Relaxed structures from a DFT study of the etch step (*Si)SiF3 + HF(g) → *SiH + SiF4(g) (HF breaking the last Si-Si back bond; once the site has reacted with 2 HF) on Si(111), with one H on each top Si atom

They can include metastable forms and reference structures, such as a clean host or a free molecule. Learned potentials proposed many of the starting structures, and made any amorphous part.

A slab (F4H20Si54), relaxed in r2SCAN+rVV10 with the first 27 atoms held:
78
Lattice="11.531 0 0 -5.7655 9.9861 0 0 0 25" pbc="T T F"
H 1.922 1.11 6
H 5.765 1.11 6
H 9.609 1.11 6
H 0 4.438 6
H 3.844 4.438 6
H 7.687 4.438 6
H -1.922 7.767 6
H 1.922 7.767 6
H 5.766 7.767 6
Si 1.922 1.11 7.496
Si 5.765 1.11 7.496
Si 9.609 1.11 7.496
Si 0 4.438 7.496
Si 3.844 4.438 7.496
Si 7.687 4.438 7.496
Si -1.922 7.767 7.496
Si 1.922 7.767 7.496
Si 5.766 7.767 7.496
Si 0 0 8.28
Si 3.844 0 8.28
Si 7.687 0 8.28
Si -1.922 3.329 8.28
Si 1.922 3.329 8.28
Si 5.766 3.329 8.28
Si -3.844 6.657 8.28
Si 0 6.657 8.28
Si 3.844 6.657 8.28
Si 5.772 3.337 10.641
Si 9.611 3.312 10.626
Si -3.807 6.683 10.59
Si -0.01 6.659 10.612
Si 3.848 6.652 10.626
Si 1.92 9.974 10.626
Si 5.76 9.982 10.631
Si 3.843 0.061 10.671
Si 1.914 3.329 10.652
Si 5.819 5.577 11.336
Si -0.002 2.206 11.442
Si 7.688 2.205 11.41
Si -1.924 5.534 11.384
Si 1.908 5.554 11.401
Si -3.838 8.883 11.402
Si -0.012 8.872 11.396
Si 3.84 8.864 11.416
Si 3.845 2.299 11.554
Si -1.965 5.498 13.719
Si 1.775 5.548 13.739
Si 5.854 5.517 13.651
Si -3.888 8.763 13.74
Si -0.01 8.786 13.732
Si -0.008 2.169 13.801
Si 7.687 2.157 13.754
Si 3.827 8.826 13.766
H 4.656 4.692 13.888
Si 3.839 2.074 13.983
H 2.945 4.776 14.223
Si 5.827 0.966 14.55
Si 9.6 1.051 14.547
Si -0.09 4.404 14.525
Si 7.686 4.375 14.509
Si -1.943 7.701 14.51
Si 1.906 7.726 14.538
Si 5.722 7.673 14.524
Si 1.86 0.947 14.56
H 5.961 0.889 16.032
H 9.571 1.053 16.038
Si 3.71 3.308 15.986
H 7.678 4.425 16.001
H -0.171 4.51 16.007
H -1.937 7.703 16.004
H 1.88 7.741 16.031
H 5.757 7.662 16.016
H 1.809 0.878 16.05
F 4.574 4.596 16.309
F 2.228 3.707 16.462
F 4.133 2.261 17.1
H 0.844 2.831 17.299
F 0.106 2.319 17.534

A slab (F4H20Si54), relaxed in r2SCAN+rVV10 with the first 27 atoms held:
78
Lattice="11.531 0 0 -5.7655 9.9861 0 0 0 25" pbc="T T F"
H 1.922 1.11 6
H 5.765 1.11 6
H 9.609 1.11 6
H 0 4.438 6
H 3.844 4.438 6
H 7.687 4.438 6
H -1.922 7.767 6
H 1.922 7.767 6
H 5.766 7.767 6
Si 1.922 1.11 7.496
Si 5.765 1.11 7.496
Si 9.609 1.11 7.496
Si 0 4.438 7.496
Si 3.844 4.438 7.496
Si 7.687 4.438 7.496
Si -1.922 7.767 7.496
Si 1.922 7.767 7.496
Si 5.766 7.767 7.496
Si 0 0 8.28
Si 3.844 0 8.28
Si 7.687 0 8.28
Si -1.922 3.329 8.28
Si 1.922 3.329 8.28
Si 5.766 3.329 8.28
Si -3.844 6.657 8.28
Si 0 6.657 8.28
Si 3.844 6.657 8.28
Si 1.918 3.333 10.646
Si 5.769 3.335 10.648
Si 9.611 3.313 10.625
Si 3.844 6.649 10.625
Si -3.826 6.665 10.605
Si -0.031 6.677 10.595
Si 1.924 9.977 10.628
Si 5.769 9.978 10.628
Si 3.846 0.063 10.672
Si 1.877 5.572 11.347
Si 0 2.206 11.425
Si 7.689 2.207 11.417
Si -1.921 5.535 11.387
Si 5.794 5.562 11.392
Si -3.83 8.875 11.396
Si -0.006 8.879 11.406
Si 3.848 8.862 11.41
Si 3.845 2.298 11.563
Si -1.9 5.493 13.722
Si 1.819 5.519 13.664
Si 5.899 5.536 13.728
Si -3.841 8.78 13.73
Si 0.035 8.768 13.746
Si 0.013 2.167 13.779
Si 7.682 2.171 13.766
Si 3.855 8.808 13.759
H 3.013 4.703 13.949
Si 3.847 2.078 13.996
H 4.707 4.769 14.141
Si 9.607 1.047 14.494
Si -0.017 4.391 14.525
Si 7.758 4.388 14.531
Si -1.909 7.697 14.512
Si 1.952 7.677 14.526
Si 5.778 7.712 14.536
Si 1.87 0.954 14.561
Si 5.83 0.954 14.558
H 1.754 0.871 16.042
H 5.937 0.913 16.048
H 9.558 1.026 16
Si 3.928 3.275 16.024
H 7.831 4.436 16.017
H -0.02 4.467 16.011
H -1.917 7.701 16.006
H 1.932 7.67 16.019
H 5.799 7.734 16.029
F 5.333 3.898 16.421
F 2.863 4.398 16.359
H -0.813 1.753 17.037
F 3.694 2.148 17.11
F -0.12 2.202 17.462

A slab (F4H20Si54), relaxed in r2SCAN+rVV10 with the first 27 atoms held:
78
Lattice="11.531 0 0 -5.7655 9.9861 0 0 0 25" pbc="T T F"
H 1.922 1.11 6
H 5.765 1.11 6
H 9.609 1.11 6
H 0 4.438 6
H 3.844 4.438 6
H 7.687 4.438 6
H -1.922 7.767 6
H 1.922 7.767 6
H 5.766 7.767 6
Si 1.922 1.11 7.496
Si 5.765 1.11 7.496
Si 9.609 1.11 7.496
Si 0 4.438 7.496
Si 3.844 4.438 7.496
Si 7.687 4.438 7.496
Si -1.922 7.767 7.496
Si 1.922 7.767 7.496
Si 5.766 7.767 7.496
Si 0 0 8.28
Si 3.844 0 8.28
Si 7.687 0 8.28
Si -1.922 3.329 8.28
Si 1.922 3.329 8.28
Si 5.766 3.329 8.28
Si -3.844 6.657 8.28
Si 0 6.657 8.28
Si 3.844 6.657 8.28
Si 1.916 3.336 10.643
Si 9.612 3.312 10.627
Si -3.831 6.658 10.61
Si -0.038 6.683 10.59
Si 3.842 6.652 10.627
Si 1.927 9.979 10.63
Si 5.768 9.977 10.627
Si 3.846 0.061 10.671
Si 5.773 3.331 10.651
Si 1.869 5.578 11.332
Si 0.003 2.205 11.422
Si 7.692 2.206 11.431
Si -1.919 5.533 11.388
Si 5.785 5.556 11.403
Si -3.83 8.871 11.389
Si -0.004 8.883 11.406
Si 3.85 8.864 11.417
Si 3.844 2.298 11.555
Si 1.829 5.525 13.644
Si -1.878 5.494 13.724
Si 5.921 5.543 13.743
Si -3.832 8.779 13.722
Si 0.042 8.773 13.746
Si 0.006 2.163 13.772
Si 7.698 2.17 13.785
Si 3.862 8.825 13.768
H 3.036 4.711 13.872
Si 3.846 2.079 13.987
H 4.744 4.768 14.203
Si 1.868 0.955 14.547
Si 9.619 1.053 14.543
Si 0.007 4.384 14.521
Si 7.782 4.392 14.538
Si -1.899 7.7 14.509
Si 1.963 7.678 14.522
Si 5.784 7.724 14.539
Si 5.833 0.96 14.565
H 1.75 0.837 16.025
H 9.625 1.061 16.036
Si 3.989 3.372 15.955
H 0.018 4.452 16.009
H 7.863 4.459 16.023
H -1.913 7.707 16.003
H 1.932 7.661 16.014
H 5.816 7.744 16.032
H 5.904 0.905 16.057
F 3.136 4.67 16.272
F 5.462 3.706 16.435
F 3.48 2.362 17.1
H 1.782 2.454 17.728
F 0.865 2.583 17.813
